Relaxed structures from a DFT study of a Ge vacancy near the interface of pseudomorphic Si0.75Ge0.25 on Si(001)

They can include metastable forms and reference structures, such as a clean host or a free molecule. Learned potentials proposed many of the starting structures, and made any amorphous part.

A periodic cell (Ge29Si210, charge -2), relaxed in HSE06:
239
Lattice="12.174 0 0 0 12.174 0 0 0 32.9198" pbc="T T T"
Si 7.913 0.61 0.692
Si 11.563 1.869 0.701
Si 3.035 3.044 0.719
Si 6.676 4.301 0.697
Ge 10.34 5.487 0.724
Si 1.825 6.696 0.718
Si 5.464 7.94 0.714
Ge 9.118 9.147 0.721
Ge 0.627 10.319 0.698
Si 4.267 11.577 0.72
Ge 0.011 0.041 2.101
Si 3.657 1.23 2.091
Ge 7.309 2.458 2.094
Si 10.97 3.65 2.123
Si 2.404 4.866 2.076
Si 6.101 6.127 2.068
Si 9.747 7.325 2.137
Si 1.226 8.493 2.125
Si 4.849 9.755 2.101
Si 8.466 10.994 2.1
Si 1.861 0.634 3.486
Si 5.464 1.819 3.478
Si 9.161 3.052 3.496
Si 0.601 4.303 3.486
Ge 4.242 5.524 3.462
Si 7.902 6.736 3.457
Si 11.574 7.917 3.5
Si 3.029 9.163 3.49
Si 6.661 10.377 3.477
Ge 10.299 11.591 3.517
Si 7.284 8.546 4.815
Si 6.081 0.028 4.861
Si 9.713 1.27 4.92
Ge 1.206 2.459 4.897
Ge 4.864 3.651 4.902
Ge 8.527 4.904 4.876
Si 0.005 6.111 4.892
Si 3.604 7.353 4.873
Si 10.964 9.735 4.857
Si 2.455 11.004 4.856
Ge 5.47 7.926 6.246
Ge 9.119 9.12 6.237
Si 4.253 11.653 6.23
Si 7.876 0.676 6.252
Si 11.526 1.854 6.303
Si 3.024 3.084 6.319
Si 6.701 4.284 6.295
Si 10.376 5.495 6.28
Si 1.818 6.734 6.273
Ge 0.6 10.408 6.266
Si 9.712 7.283 7.644
Si 1.212 8.559 7.647
Si 12.145 0.066 7.702
Si 3.651 1.261 7.656
Si 7.29 2.471 7.657
Si 10.949 3.679 7.669
Si 2.425 4.918 7.66
Si 6.071 6.086 7.659
Ge 4.874 9.837 7.651
Ge 8.521 11.02 7.661
Si 1.824 0.665 9.025
Si 5.465 1.898 9.029
Si 9.116 3.062 9.031
Si 0.603 4.3 9.029
Si 4.256 5.482 9.033
Si 7.897 6.687 9.007
Ge 11.536 7.961 9.037
Ge 3.008 9.231 9.087
Si 6.694 10.423 9.069
Si 10.333 11.638 9.1
Si 1.244 2.484 10.382
Si 4.856 3.686 10.437
Si 8.474 4.875 10.378
Si 0.014 6.113 10.409
Ge 7.306 8.548 10.409
Ge 6.098 0.097 10.471
Si 9.655 1.272 10.469
Ge 3.659 7.319 10.45
Si 10.934 9.807 10.455
Si 2.407 11.096 10.489
Ge 11.581 1.821 11.765
Si 3.023 3.065 11.798
Si 6.698 4.292 11.794
Ge 10.309 5.538 11.76
Si 1.798 6.7 11.813
Si 5.494 7.943 11.841
Si 9.11 9.225 11.83
Si 0.603 10.375 11.801
Si 7.849 0.783 11.954
Ge 4.226 11.774 11.955
Si 2.464 4.892 13.147
Si 1.243 8.545 13.142
Ge 10.955 3.678 13.197
Si 6.068 6.098 13.163
Si 9.674 7.374 13.164
Ge 4.877 9.793 13.231
Si 8.475 11.05 13.201
Si 12.173 12.154 13.187
Si 3.712 1.502 13.435
Si 7.079 2.587 13.382
Si 1.839 0.563 14.515
Si 9.064 3.116 14.523
Si 0.677 4.231 14.523
Si 4.366 5.173 14.511
Si 7.875 6.747 14.541
Ge 11.556 7.945 14.52
Si 10.335 11.584 14.537
Si 3.052 9.024 14.572
Si 6.665 10.553 14.632
Si 5.148 2.768 15.236
Si 3.724 7.111 15.839
Si 5.963 0.31 15.929
Ge 9.677 1.251 15.918
Ge 1.236 2.376 15.943
Si 8.502 4.906 15.92
Ge 0.037 6.049 15.92
Si 7.278 8.61 15.893
Si 10.941 9.778 15.924
Si 2.457 10.903 15.896
Si 6.609 4.04 17.031
Si 3.287 2.907 17.059
Si 5.49 7.84 17.227
Si 7.846 0.57 17.309
Si 11.543 1.808 17.307
Si 10.336 5.448 17.28
Si 1.92 6.63 17.27
Si 9.125 9.114 17.268
Si 0.625 10.327 17.261
Si 4.281 11.521 17.268
Si 2.55 4.723 18.504
Si 6.09 5.922 18.477
Si 3.648 1.171 18.613
Si 7.322 2.433 18.617
Si 9.744 7.278 18.62
Si 1.249 8.474 18.601
Si 4.873 9.668 18.597
Si 8.516 10.924 18.636
Si 0.003 12.144 18.638
Si 10.958 3.632 18.65
Si 0.685 4.21 19.917
Si 4.293 5.416 19.926
Si 7.886 6.607 19.909
Si 1.835 0.58 19.99
Si 5.488 1.788 19.962
Si 9.134 3.013 20.001
Si 11.588 7.874 19.965
Si 3.056 9.093 19.979
Si 6.688 10.291 19.976
Si 10.35 11.526 19.99
Si 9.747 1.183 21.35
Si 1.226 2.407 21.34
Si 4.884 3.612 21.328
Si 8.528 4.843 21.339
Si 0.044 6.034 21.301
Si 3.67 7.244 21.306
Si 7.299 8.444 21.303
Si 10.972 9.695 21.338
Si 2.443 10.922 21.341
Si 6.092 12.136 21.329
Si 7.916 0.568 22.7
Si 11.574 1.801 22.705
Si 3.055 3.019 22.697
Si 6.702 4.228 22.7
Si 10.376 5.446 22.675
Si 1.846 6.66 22.686
Si 5.481 7.868 22.686
Si 9.129 9.075 22.676
Si 0.618 10.316 22.705
Si 4.269 11.537 22.7
Si 3.659 1.192 24.062
Si 7.311 2.401 24.062
Si 10.962 3.629 24.062
Si 2.443 4.842 24.063
Si 6.093 6.054 24.063
Si 9.759 7.268 24.051
Si 1.231 8.487 24.058
Si 4.878 9.703 24.052
Si 8.527 10.91 24.05
Si 0.009 12.148 24.065
Si 1.832 0.591 25.429
Si 5.482 1.803 25.427
Si 9.134 3.02 25.425
Si 0.613 4.243 25.427
Si 4.266 5.457 25.428
Si 7.926 6.668 25.418
Si 11.575 7.89 25.423
Si 3.053 9.108 25.422
Si 6.701 10.318 25.421
Si 10.35 11.538 25.42
Si 9.743 1.195 26.79
Si 1.221 2.42 26.793
Si 4.873 3.632 26.791
Si 8.523 4.846 26.792
Si 0.003 6.069 26.794
Si 3.658 7.286 26.789
Si 7.316 8.497 26.785
Si 10.965 9.72 26.789
Si 2.443 10.939 26.788
Si 6.091 12.15 26.786
Si 5.485 7.897 28.148
Si 7.911 0.596 28.153
Si 11.567 1.817 28.157
Si 3.047 3.035 28.157
Si 6.694 4.246 28.158
Si 10.347 5.463 28.156
Si 1.83 6.688 28.155
Si 9.136 9.12 28.155
Si 0.616 10.338 28.152
Si 4.263 11.554 28.157
Si 3.655 1.212 29.524
Si 7.301 2.422 29.524
Si 10.957 3.644 29.529
Si 2.439 4.866 29.52
Si 6.081 6.075 29.52
Si 9.736 7.292 29.517
Si 1.224 8.517 29.52
Si 4.878 9.725 29.512
Si 8.525 10.951 29.521
Si 0.009 12.167 29.518
Si 1.829 0.61 30.89
Si 5.474 1.827 30.898
Si 9.123 3.039 30.889
Si 0.615 4.265 30.887
Si 4.255 5.481 30.896
Si 7.902 6.697 30.88
Si 11.564 7.908 30.873
Si 3.056 9.125 30.884
Si 6.692 10.349 30.883
Si 10.353 11.574 30.881
Si 8.493 4.87 32.239
Si 0.019 6.101 32.247
Si 7.273 8.518 32.244
Si 10.953 9.738 32.22
Si 2.475 10.963 32.24
Si 6.087 -0.001 32.259
Si 9.744 1.222 32.261
Si 1.221 2.442 32.256
Si 4.856 3.657 32.266
Si 3.648 7.308 32.269

A periodic cell (Ge29Si210), relaxed in HSE06:
239
Lattice="12.174 0 0 0 12.174 0 0 0 32.9198" pbc="T T T"
Si 7.916 0.602 0.686
Si 11.564 1.856 0.691
Si 3.037 3.03 0.71
Si 6.679 4.289 0.688
Ge 10.344 5.475 0.712
Si 1.831 6.683 0.705
Si 5.469 7.927 0.706
Ge 9.121 9.137 0.711
Ge 0.631 10.308 0.687
Si 4.271 11.566 0.715
Ge 0.014 0.026 2.087
Si 3.66 1.215 2.082
Ge 7.311 2.446 2.084
Si 10.97 3.634 2.107
Si 2.404 4.848 2.059
Si 6.106 6.111 2.054
Si 9.752 7.311 2.116
Si 1.233 8.478 2.104
Si 4.857 9.739 2.088
Si 8.473 10.982 2.087
Ge 4.245 5.496 3.436
Si 7.914 6.711 3.435
Si 1.865 0.611 3.47
Si 5.47 1.797 3.464
Si 9.166 3.031 3.48
Si 0.602 4.279 3.463
Si 11.583 7.894 3.471
Si 3.038 9.138 3.466
Si 6.673 10.356 3.46
Ge 10.308 11.569 3.501
Si 6.089 0.002 4.842
Si 3.604 7.319 4.838
Si 7.302 8.519 4.785
Si 10.98 9.704 4.828
Si 2.463 10.974 4.829
Si 9.721 1.246 4.899
Ge 1.209 2.436 4.873
Ge 4.869 3.629 4.88
Ge 8.54 4.883 4.859
Si 0.002 6.084 4.858
Si 7.89 0.636 6.226
Si 1.812 6.697 6.229
Ge 5.481 7.884 6.188
Ge 9.148 9.065 6.203
Ge 0.617 10.368 6.236
Si 4.259 11.618 6.201
Si 11.534 1.827 6.278
Si 3.027 3.058 6.289
Si 6.712 4.255 6.265
Si 10.39 5.468 6.265
Si 3.653 1.23 7.618
Si 7.309 2.438 7.618
Si 10.971 3.653 7.65
Si 2.418 4.894 7.62
Si 6.087 6.065 7.616
Si 9.728 7.243 7.644
Si 1.204 8.504 7.61
Ge 4.876 9.775 7.588
Ge 8.553 10.962 7.608
Si 12.161 0.03 7.655
Si 1.827 0.637 8.989
Si 5.478 1.857 8.971
Si 9.134 3.028 8.996
Si 0.624 4.271 9.022
Si 4.254 5.485 8.96
Si 7.9 6.638 8.99
Ge 11.555 7.917 9.046
Ge 3.012 9.157 9.02
Si 6.721 10.313 8.972
Si 10.367 11.574 9.046
Si 4.85 3.687 10.322
Ge 6.136 12.162 10.315
Si 9.722 1.222 10.383
Si 1.263 2.447 10.374
Si 8.478 4.822 10.361
Si 0.028 6.063 10.425
Ge 3.661 7.279 10.432
Ge 7.316 8.49 10.401
Si 2.383 11.014 10.385
Si 10.954 9.778 10.454
Si 3.093 3.044 11.741
Si 6.646 4.238 11.731
Ge 4.262 11.606 11.748
Si 7.903 0.647 11.774
Ge 11.591 1.796 11.761
Ge 10.292 5.501 11.759
Si 1.825 6.649 11.829
Si 5.499 7.871 11.837
Si 9.121 9.188 11.816
Si 0.636 10.354 11.797
Si 4.067 1.384 13.114
Si 6.879 2.323 13.086
Si 1.264 8.517 13.142
Si 0.161 0.013 13.185
Ge 10.801 3.604 13.197
Si 2.433 4.798 13.167
Si 6.065 6.016 13.175
Si 9.674 7.347 13.158
Ge 4.914 9.757 13.202
Si 8.543 11.04 13.174
Si 2.115 0.63 14.481
Si 8.801 3.013 14.503
Si 0.578 4.197 14.517
Si 7.85 6.766 14.538
Ge 11.554 7.947 14.514
Si 10.423 11.614 14.513
Si 4.32 5.199 14.567
Si 3.075 9.037 14.564
Si 6.675 10.634 14.594
Ge 9.669 1.252 15.9
Ge 1.275 2.38 15.908
Si 8.446 4.899 15.894
Ge 0.012 6.047 15.916
Si 3.708 7.149 15.892
Si 7.262 8.664 15.889
Si 10.951 9.797 15.912
Si 2.495 10.927 15.888
Si 5.944 0.407 15.976
Si 5.008 3.242 15.968
Si 0.629 10.373 17.246
Si 7.853 0.633 17.334
Si 11.555 1.826 17.28
Si 3.1 3.005 17.328
Si 6.688 4.227 17.304
Si 10.301 5.446 17.264
Si 1.875 6.672 17.288
Si 5.483 7.914 17.252
Si 9.118 9.156 17.258
Si 4.258 11.592 17.3
Si 10.958 3.651 18.643
Si 6.079 6.088 18.631
Si 9.726 7.304 18.605
Si 1.234 8.529 18.606
Si 4.874 9.736 18.629
Si 8.491 10.952 18.648
Si 12.16 12.171 18.636
Si 3.621 1.19 18.709
Si 7.336 2.455 18.709
Si 2.468 4.857 18.655
Si 1.788 0.602 20.038
Si 5.478 1.823 20.026
Si 9.162 3.045 20.045
Si 0.619 4.258 19.995
Si 4.272 5.486 20.018
Si 7.915 6.689 19.988
Si 11.568 7.91 19.96
Si 3.04 9.141 19.991
Si 6.684 10.332 20.013
Si 10.333 11.561 19.994
Si 0.005 6.095 21.344
Si 10.952 9.727 21.343
Si 9.749 1.204 21.381
Si 1.203 2.44 21.379
Si 4.873 3.655 21.377
Si 8.532 4.88 21.373
Si 3.65 7.316 21.362
Si 7.302 8.507 21.364
Si 2.423 10.948 21.375
Si 6.086 12.165 21.374
Si 7.915 0.599 22.731
Si 11.563 1.824 22.744
Si 3.039 3.048 22.728
Si 6.703 4.261 22.73
Si 10.36 5.488 22.724
Si 1.823 6.702 22.718
Si 5.476 7.911 22.727
Si 9.132 9.122 22.718
Si 0.595 10.336 22.724
Si 4.254 11.563 22.728
Si 3.649 1.218 24.086
Si 7.307 2.431 24.087
Si 10.953 3.657 24.09
Si 2.43 4.875 24.083
Si 6.086 6.086 24.088
Si 9.744 7.305 24.088
Si 1.211 8.518 24.089
Si 4.869 9.738 24.087
Si 8.526 10.947 24.086
Si 0.001 12.167 24.091
Si 1.826 0.607 25.448
Si 5.477 1.824 25.443
Si 9.129 3.043 25.449
Si 0.607 4.264 25.448
Si 4.258 5.478 25.444
Si 7.915 6.694 25.445
Si 3.041 9.131 25.444
Si 6.696 10.344 25.446
Si 11.564 7.912 25.454
Si 10.348 11.562 25.451
Si 9.74 1.218 26.81
Si 1.217 2.437 26.807
Si 4.867 3.65 26.803
Si 8.517 4.867 26.809
Si 12.171 6.086 26.813
Si 3.65 7.305 26.803
Si 7.307 8.519 26.806
Si 10.958 9.739 26.813
Si 2.437 10.957 26.807
Si 6.086 12.172 26.805
Si 7.909 0.609 28.166
Si 11.567 1.829 28.17
Si 3.045 3.044 28.166
Si 6.69 4.257 28.168
Si 10.343 5.473 28.169
Si 1.827 6.698 28.167
Si 5.478 7.909 28.161
Si 9.13 9.132 28.17
Si 0.613 10.349 28.168
Si 4.261 11.566 28.168
Si 0.006 0.002 29.526
Si 3.653 1.22 29.53
Si 7.298 2.431 29.53
Si 10.956 3.652 29.537
Si 2.437 4.872 29.526
Si 6.077 6.083 29.526
Si 9.733 7.3 29.525
Si 1.223 8.525 29.528
Si 4.874 9.735 29.52
Si 8.521 10.96 29.53
Si 1.829 0.61 30.891
Si 5.474 1.827 30.9
Si 9.123 3.039 30.89
Si 0.617 4.264 30.889
Si 4.256 5.479 30.897
Si 7.901 6.696 30.881
Si 11.564 7.908 30.874
Si 3.056 9.125 30.887
Si 6.691 10.35 30.886
Si 10.352 11.575 30.883
Si 8.493 4.866 32.235
Si 0.02 6.097 32.242
Si 7.273 8.516 32.24
Si 10.954 9.736 32.216
Si 2.477 10.961 32.237
Si 9.743 1.22 32.257
Si 1.22 2.437 32.252
Si 4.856 3.653 32.263
Si 3.651 7.304 32.265
Si 6.087 12.172 32.258

A periodic cell (Ge29Si210, charge -1, net moment 1 μB), relaxed in HSE06:
239
Lattice="12.174 0 0 0 12.174 0 0 0 32.9198" pbc="T T T"
Si 7.915 0.602 0.687
Si 11.564 1.857 0.692
Si 3.037 3.033 0.712
Si 6.678 4.29 0.69
Ge 10.342 5.476 0.714
Si 1.83 6.685 0.708
Si 5.469 7.929 0.706
Ge 9.12 9.138 0.713
Ge 0.631 10.311 0.69
Si 4.271 11.567 0.716
Ge 0.014 0.029 2.091
Si 3.661 1.217 2.083
Ge 7.309 2.447 2.086
Si 10.969 3.635 2.109
Si 2.405 4.852 2.062
Si 6.105 6.113 2.056
Si 9.751 7.312 2.122
Si 1.232 8.48 2.109
Si 4.858 9.741 2.09
Si 8.471 10.983 2.09
Ge 4.246 5.5 3.443
Si 7.91 6.714 3.439
Si 1.867 0.613 3.473
Si 5.469 1.799 3.469
Si 9.164 3.033 3.484
Si 0.602 4.28 3.465
Si 11.582 7.896 3.478
Si 3.04 9.139 3.47
Si 6.671 10.356 3.466
Ge 10.306 11.572 3.503
Si 6.089 0.005 4.848
Si 3.608 7.324 4.849
Si 7.298 8.52 4.796
Si 10.976 9.709 4.834
Si 2.468 10.976 4.831
Si 9.718 1.248 4.903
Ge 1.211 2.439 4.878
Ge 4.869 3.63 4.887
Ge 8.534 4.885 4.862
Si 0.005 6.084 4.863
Si 7.887 0.641 6.235
Si 1.818 6.691 6.237
Ge 5.48 7.888 6.211
Ge 9.14 9.079 6.213
Ge 0.621 10.368 6.233
Si 4.261 11.621 6.21
Si 11.533 1.83 6.279
Si 3.029 3.058 6.299
Si 6.709 4.257 6.275
Si 10.386 5.472 6.262
Si 3.656 1.231 7.63
Si 7.305 2.442 7.63
Si 10.965 3.658 7.645
Si 2.428 4.891 7.638
Si 6.083 6.06 7.636
Si 9.727 7.25 7.64
Si 1.206 8.504 7.607
Ge 4.879 9.787 7.611
Ge 8.541 10.972 7.628
Si 12.167 0.03 7.651
Si 1.826 0.635 8.992
Si 5.478 1.859 8.991
Si 9.134 3.036 8.998
Si 0.616 4.271 9.017
Si 4.263 5.458 8.999
Si 7.906 6.648 8.992
Ge 11.554 7.92 9.041
Ge 3.005 9.156 9.027
Si 6.709 10.349 9.014
Si 10.374 11.581 9.042
Ge 6.121 0.022 10.382
Si 9.725 1.223 10.378
Si 1.26 2.453 10.368
Si 4.864 3.66 10.383
Si 8.483 4.836 10.362
Si 0.033 6.07 10.42
Ge 3.665 7.279 10.437
Ge 7.31 8.498 10.405
Si 10.945 9.777 10.447
Si 2.38 11.011 10.393
Si 7.927 0.698 11.798
Ge 11.591 1.799 11.752
Si 3.069 3.001 11.764
Si 6.697 4.217 11.761
Ge 10.307 5.508 11.755
Si 1.83 6.647 11.831
Si 5.499 7.875 11.847
Si 9.114 9.196 11.818
Si 0.618 10.349 11.791
Ge 4.214 11.642 11.789
Si 1.257 8.515 13.138
Si 3.893 1.351 13.235
Si 7.04 2.378 13.188
Ge 10.895 3.636 13.198
Si 2.47 4.798 13.159
Si 6.09 6.015 13.17
Si 9.678 7.354 13.153
Ge 4.888 9.766 13.198
Si 8.505 11.048 13.165
Si 0.066 12.158 13.182
Si 1.973 0.582 14.463
Si 8.937 3.066 14.482
Si 0.638 4.213 14.519
Si 7.859 6.781 14.538
Ge 11.554 7.949 14.514
Si 10.363 11.601 14.515
Si 4.356 5.17 14.553
Si 3.065 9.026 14.564
Si 6.638 10.667 14.582
Si 5.92 0.482 15.941
Ge 9.679 1.269 15.899
Ge 1.26 2.367 15.909
Si 5.037 3.151 15.91
Si 8.473 4.911 15.889
Ge 0.022 6.05 15.914
Si 3.716 7.128 15.876
Si 7.253 8.689 15.874
Si 10.94 9.796 15.911
Si 2.465 10.919 15.883
Si 5.482 7.915 17.236
Si 7.841 0.649 17.308
Si 11.553 1.828 17.288
Si 3.117 2.987 17.293
Si 6.688 4.207 17.262
Si 10.31 5.457 17.268
Si 1.884 6.67 17.283
Si 9.109 9.159 17.254
Si 0.619 10.363 17.25
Si 4.253 11.609 17.267
Si 10.955 3.654 18.644
Si 2.475 4.839 18.629
Si 6.083 6.074 18.597
Si 9.726 7.311 18.604
Si 1.233 8.522 18.605
Si 4.868 9.747 18.6
Si 8.487 10.968 18.628
Si 12.162 12.17 18.637
Si 3.618 1.188 18.699
Si 7.337 2.461 18.698
Si 1.79 0.6 20.035
Si 5.478 1.824 20.012
Si 9.158 3.049 20.042
Si 0.625 4.256 19.983
Si 4.276 5.482 19.994
Si 7.909 6.684 19.972
Si 11.567 7.911 19.961
Si 3.044 9.146 19.978
Si 6.68 10.337 19.992
Si 10.328 11.564 19.985
Si 0.007 6.091 21.336
Si 3.653 7.314 21.342
Si 7.297 8.508 21.344
Si 10.95 9.731 21.337
Si 9.747 1.206 21.375
Si 1.204 2.441 21.373
Si 4.873 3.655 21.364
Si 8.529 4.883 21.367
Si 2.425 10.947 21.369
Si 6.085 12.167 21.362
Si 7.912 0.599 22.723
Si 11.563 1.825 22.738
Si 3.041 3.05 22.72
Si 6.7 4.262 22.723
Si 10.36 5.487 22.716
Si 1.826 6.703 22.706
Si 5.475 7.911 22.713
Si 9.127 9.121 22.706
Si 0.595 10.338 22.718
Si 4.256 11.564 22.721
Si 3.649 1.22 24.079
Si 7.306 2.431 24.08
Si 10.952 3.658 24.085
Si 2.43 4.877 24.075
Si 6.085 6.088 24.08
Si 9.743 7.306 24.079
Si 1.212 8.518 24.08
Si 4.869 9.737 24.078
Si 8.524 10.947 24.078
Si 0.001 12.168 24.085
Si 1.827 0.609 25.443
Si 5.477 1.825 25.438
Si 9.127 3.043 25.444
Si 0.607 4.266 25.441
Si 4.257 5.48 25.438
Si 7.914 6.694 25.438
Si 11.563 7.913 25.446
Si 3.041 9.132 25.437
Si 6.696 10.343 25.44
Si 10.347 11.562 25.444
Si 9.739 1.218 26.805
Si 1.217 2.439 26.802
Si 4.867 3.652 26.798
Si 8.516 4.867 26.804
Si 12.17 6.087 26.808
Si 3.65 7.306 26.798
Si 7.307 8.519 26.801
Si 10.958 9.74 26.807
Si 2.437 10.958 26.802
Si 6.086 12.172 26.8
Si 7.908 0.609 28.163
Si 11.566 1.83 28.166
Si 3.044 3.046 28.163
Si 6.689 4.259 28.165
Si 10.342 5.474 28.165
Si 1.826 6.7 28.163
Si 5.478 7.91 28.157
Si 9.13 9.132 28.166
Si 0.612 10.351 28.164
Si 4.261 11.566 28.165
Si 0.006 0.004 29.524
Si 3.652 1.222 29.528
Si 7.297 2.432 29.528
Si 10.954 3.653 29.534
Si 2.436 4.874 29.523
Si 6.077 6.085 29.523
Si 9.732 7.301 29.522
Si 1.222 8.526 29.526
Si 4.873 9.736 29.517
Si 8.521 10.961 29.527
Si 1.829 0.612 30.89
Si 5.473 1.828 30.899
Si 9.122 3.04 30.889
Si 0.615 4.266 30.887
Si 4.255 5.481 30.895
Si 7.9 6.697 30.88
Si 11.563 7.909 30.874
Si 3.055 9.127 30.885
Si 6.691 10.351 30.885
Si 10.352 11.576 30.881
Si 8.492 4.867 32.235
Si 0.019 6.099 32.243
Si 7.274 8.517 32.239
Si 10.953 9.737 32.217
Si 2.476 10.963 32.238
Si 9.742 1.22 32.258
Si 1.22 2.439 32.253
Si 4.855 3.655 32.262
Si 3.649 7.306 32.265
Si 6.087 12.172 32.257

A periodic cell (Ge29Si210, net moment 2 μB), relaxed in HSE06:
239
Lattice="12.174 0 0 0 12.174 0 0 0 32.9198" pbc="T T T"
Si 7.923 0.609 0.689
Si 11.573 1.869 0.698
Si 3.044 3.042 0.713
Si 6.687 4.298 0.693
Ge 10.351 5.486 0.72
Si 1.836 6.694 0.712
Si 5.477 7.935 0.709
Ge 9.128 9.145 0.718
Ge 0.636 10.317 0.692
Si 4.277 11.574 0.715
Ge 0.025 0.04 2.092
Si 3.672 1.228 2.083
Ge 7.325 2.457 2.09
Si 10.986 3.65 2.119
Si 2.417 4.863 2.067
Si 6.119 6.123 2.062
Si 9.763 7.324 2.13
Si 1.241 8.491 2.116
Si 4.866 9.751 2.09
Si 8.482 10.993 2.095
Ge 4.259 5.515 3.448
Si 7.924 6.727 3.449
Si 1.878 0.629 3.474
Si 5.481 1.813 3.468
Si 9.181 3.046 3.491
Si 0.619 4.303 3.479
Si 11.593 7.915 3.491
Si 3.051 9.154 3.474
Si 6.678 10.371 3.467
Ge 10.319 11.588 3.508
Si 6.103 0.023 4.849
Si 7.305 8.539 4.799
Si 10.99 9.733 4.846
Si 2.485 10.997 4.834
Si 9.74 1.264 4.914
Ge 1.228 2.455 4.883
Ge 4.886 3.645 4.888
Ge 8.556 4.898 4.871
Si 0.029 6.112 4.884
Si 3.623 7.342 4.854
Si 7.9 0.665 6.237
Ge 5.49 7.911 6.22
Ge 9.143 9.109 6.215
Ge 0.642 10.398 6.242
Si 4.276 11.646 6.214
Si 11.558 1.847 6.294
Si 3.047 3.075 6.302
Si 6.725 4.275 6.278
Si 10.409 5.486 6.276
Si 1.845 6.731 6.264
Si 3.679 1.254 7.64
Si 7.321 2.463 7.637
Si 2.446 4.908 7.639
Si 6.095 6.078 7.637
Si 9.739 7.279 7.627
Si 1.247 8.561 7.638
Ge 4.898 9.82 7.618
Ge 8.55 11.005 7.637
Si 0.031 0.055 7.674
Si 10.992 3.67 7.668
Si 1.869 0.666 9.03
Si 5.495 1.888 9.004
Si 9.147 3.051 9.009
Si 0.652 4.286 9.039
Si 4.273 5.48 9.001
Si 7.92 6.678 8.98
Ge 11.569 7.952 9.015
Si 6.716 10.389 9.03
Si 10.398 11.599 9.039
Ge 3.048 9.24 9.082
Ge 6.133 0.068 10.417
Si 9.761 1.237 10.381
Si 1.308 2.474 10.415
Si 4.873 3.683 10.397
Si 8.499 4.868 10.352
Si 0.028 6.105 10.388
Ge 3.67 7.306 10.422
Ge 7.332 8.53 10.39
Si 10.982 9.797 10.433
Si 2.457 11.11 10.504
Si 6.697 4.286 11.749
Ge 10.323 5.525 11.739
Si 7.978 0.657 11.803
Ge 11.62 1.815 11.759
Si 3.103 3.089 11.841
Si 1.799 6.722 11.786
Si 5.507 7.912 11.806
Si 9.158 9.187 11.793
Si 0.641 10.388 11.797
Ge 4.313 11.786 11.977
Si 7.284 2.471 13.104
Si 2.409 4.915 13.13
Si 9.693 7.35 13.145
Si 1.245 8.553 13.135
Si 0.077 0.004 13.187
Ge 10.934 3.662 13.174
Si 6.081 6.078 13.155
Ge 4.899 9.755 13.207
Si 8.56 10.999 13.166
Si 3.845 1.546 13.51
Si 9.05 3.055 14.524
Si 0.632 4.249 14.523
Si 4.248 5.416 14.494
Si 7.895 6.7 14.521
Ge 11.554 7.949 14.511
Si 10.396 11.573 14.527
Si 1.912 0.619 14.56
Si 3.038 9.089 14.558
Si 6.755 10.38 14.565
Si 4.748 3.368 15.598
Ge 9.686 1.212 15.907
Ge 1.165 2.402 15.944
Si 8.47 4.86 15.883
Ge 12.164 6.058 15.922
Si 3.653 7.243 15.895
Si 7.308 8.517 15.903
Si 10.941 9.769 15.926
Si 2.433 10.927 15.908
Si 6.055 12.143 15.938
Si 6.587 4.1 17.085
Si 3.07 2.997 17.235
Si 5.472 7.877 17.244
Si 7.855 0.564 17.294
Si 11.505 1.809 17.328
Si 10.287 5.437 17.28
Si 1.849 6.674 17.293
Si 9.123 9.11 17.273
Si 0.602 10.342 17.274
Si 4.245 11.519 17.277
Si 6.04 5.974 18.523
Si 3.642 1.183 18.626
Si 7.265 2.412 18.603
Si 2.451 4.828 18.614
Si 9.72 7.276 18.628
Si 1.211 8.506 18.632
Si 4.858 9.689 18.633
Si 8.501 10.918 18.644
Si 10.919 3.64 18.659
Si 12.155 12.151 18.651
Si 7.866 6.624 19.93
Si 1.815 0.591 19.995
Si 5.462 1.797 19.989
Si 9.086 3.022 19.99
Si 0.607 4.233 19.977
Si 4.259 5.443 19.977
Si 11.554 7.884 19.985
Si 3.031 9.105 20
Si 6.675 10.309 19.996
Si 10.329 11.534 20.001
Si 9.713 1.194 21.348
Si 8.496 4.847 21.347
Si 0.001 6.061 21.343
Si 3.646 7.272 21.346
Si 7.277 8.46 21.322
Si 1.204 2.415 21.354
Si 4.859 3.625 21.352
Si 10.943 9.706 21.354
Si 2.425 10.937 21.355
Si 6.074 12.146 21.351
Si 7.897 0.581 22.715
Si 11.546 1.809 22.707
Si 3.031 3.027 22.714
Si 6.681 4.239 22.717
Si 10.337 5.455 22.698
Si 1.82 6.673 22.711
Si 5.465 7.885 22.711
Si 9.107 9.085 22.694
Si 0.596 10.327 22.713
Si 4.25 11.547 22.716
Si 3.642 1.202 24.076
Si 7.295 2.413 24.076
Si 10.945 3.635 24.071
Si 2.426 4.852 24.078
Si 6.077 6.066 24.079
Si 9.733 7.278 24.069
Si 1.213 8.503 24.073
Si 4.863 9.719 24.071
Si 8.509 10.922 24.064
Si 12.161 12.158 24.07
Si 1.814 0.598 25.434
Si 5.469 1.812 25.438
Si 9.121 3.027 25.436
Si 0.597 4.249 25.436
Si 4.252 5.464 25.44
Si 7.909 6.676 25.436
Si 11.558 7.897 25.433
Si 3.038 9.118 25.435
Si 6.687 10.329 25.436
Si 10.335 11.545 25.43
Si 9.734 1.202 26.798
Si 1.212 2.427 26.799
Si 4.866 3.64 26.8
Si 8.516 4.853 26.801
Si 12.168 6.076 26.8
Si 3.649 7.295 26.798
Si 7.305 8.507 26.797
Si 10.954 9.727 26.797
Si 2.432 10.949 26.795
Si 6.082 12.16 26.798
Si 7.906 0.601 28.161
Si 11.561 1.821 28.162
Si 3.041 3.039 28.162
Si 6.689 4.251 28.165
Si 10.342 5.467 28.162
Si 1.824 6.692 28.16
Si 5.478 7.903 28.156
Si 9.129 9.126 28.162
Si 0.608 10.342 28.158
Si 4.256 11.56 28.162
Si 3.654 1.218 29.528
Si 7.301 2.427 29.529
Si 10.957 3.648 29.531
Si 2.438 4.87 29.523
Si 6.08 6.08 29.524
Si 9.735 7.297 29.52
Si 1.223 8.522 29.523
Si 4.875 9.732 29.516
Si 8.524 10.957 29.526
Si 0.007 12.172 29.521
Si 1.83 0.611 30.89
Si 5.476 1.829 30.899
Si 9.126 3.041 30.89
Si 0.617 4.266 30.887
Si 4.258 5.481 30.896
Si 7.905 6.698 30.881
Si 11.566 7.909 30.874
Si 3.057 9.126 30.885
Si 6.694 10.351 30.884
Si 10.355 11.577 30.883
Si 8.501 4.872 32.239
Si 0.026 6.102 32.245
Si 7.281 8.52 32.242
Si 10.959 9.74 32.218
Si 2.482 10.965 32.237
Si 6.094 0.001 32.258
Si 9.752 1.225 32.261
Si 1.227 2.443 32.254
Si 4.863 3.659 32.264
Si 3.656 7.309 32.267
